Relaxed point defects in Hf2TaC3 (Pnma)

Each is one defect in a periodic cell, named by the atoms that it adds and removes. Nearby atoms may have rearranged, and its site needn't be the most stable one. Unless it was free, the lattice is the bulk crystal's, which may come from another functional.

One interstitial Si atom (C48Hf32SiTa16), relaxed in r2SCAN with the lattice free:
97
Lattice="6.4905 9.2174 0.0059 -6.4901 9.2171 0.003 -6.4881 0.0046 9.7389" pbc="T T T"
C -4.025 5.76 0.72
C -0.832 1.124 0.792
Hf -0.776 3.389 0.837
C -0.81 5.725 0.798
C 2.462 5.777 0.807
Hf -0.829 8.066 0.815
Ta 2.435 8.098 0.816
C 2.454 10.348 0.794
C -4.037 10.439 0.849
C -0.859 10.352 0.792
Ta -4.056 12.634 0.831
Hf -0.855 12.63 0.84
Ta 2.421 12.605 0.842
C -0.873 14.956 0.823
Hf -0.831 17.269 0.82
Ta -4.077 8.371 1.172
C -2.444 3.454 2.419
Hf -2.439 5.755 2.448
Hf 0.818 5.753 2.418
C 0.788 8.062 2.426
C 4.061 8.061 2.426
Hf 0.801 10.375 2.425
Hf 4.048 10.369 2.448
C 0.812 12.68 2.426
Hf -2.455 14.973 2.448
Hf 0.784 14.971 2.449
C -5.696 8.086 2.496
C -2.442 8.093 2.477
Hf -5.715 10.416 2.495
Hf -2.418 10.418 2.519
C -5.678 12.686 2.465
C -2.439 12.69 2.463
Hf -4.065 3.467 4.048
Ta -7.301 8.064 4.049
Hf 2.417 8.073 3.993
Ta -0.811 3.441 4.051
C -4.085 5.764 4.055
C -0.79 5.769 4.079
Hf -4.074 8.079 4.147
Ta -0.807 8.077 4.054
C -7.283 10.377 4.091
C -4.091 10.394 4.132
C -0.787 10.378 4.092
C 2.397 10.379 4.063
Hf -4.067 12.69 4.089
Ta -0.813 12.673 4.056
C -4.098 14.983 4.113
C -0.788 14.986 4.09
C -5.695 3.462 5.643
C -2.413 3.463 5.643
C -8.889 8.08 5.63
C 0.751 8.068 5.609
Hf -8.902 10.401 5.64
Ta 0.782 10.423 5.646
Ta -5.745 14.957 5.645
Ta -5.663 5.743 5.715
Hf -2.45 5.754 5.677
C -5.723 8.062 5.683
C -2.401 8.067 5.684
Ta -5.677 10.393 5.717
Hf -2.433 10.38 5.704
C -5.708 12.692 5.679
C -2.404 12.679 5.679
Hf -2.417 14.983 5.688
Hf -4.08 17.457 7
C -4.05 1.188 7.287
Hf -4.048 3.448 7.288
C -7.254 5.731 7.289
C -0.847 5.75 7.261
C -4.06 5.763 7.297
Hf -7.285 8.068 7.3
Hf -4.051 8.077 7.316
Hf -0.833 8.054 7.29
C -7.322 10.35 7.315
C -0.793 10.338 7.309
C -4.06 10.374 7.322
Hf -7.333 12.631 7.292
Hf -0.759 12.615 7.295
Hf -4.057 12.666 7.312
C -4.026 15.044 7.426
Hf -5.656 1.142 8.925
Ta -8.6 5.437 8.9
Hf -5.607 5.742 8.938
Ta -2.503 5.721 8.926
Ta -8.911 10.419 8.906
Hf -5.681 10.353 8.937
Ta -2.43 10.382 8.928
Hf -5.948 14.777 8.917
C -5.619 3.417 8.957
Si -10.459 6.934 9.022
C -2.456 8.035 8.958
C -9.019 8.07 8.96
C -5.661 8.053 8.957
C -5.671 12.622 8.96
C -2.417 12.58 8.951
C -8.966 12.665 8.954
C -5.556 17.223 8.98
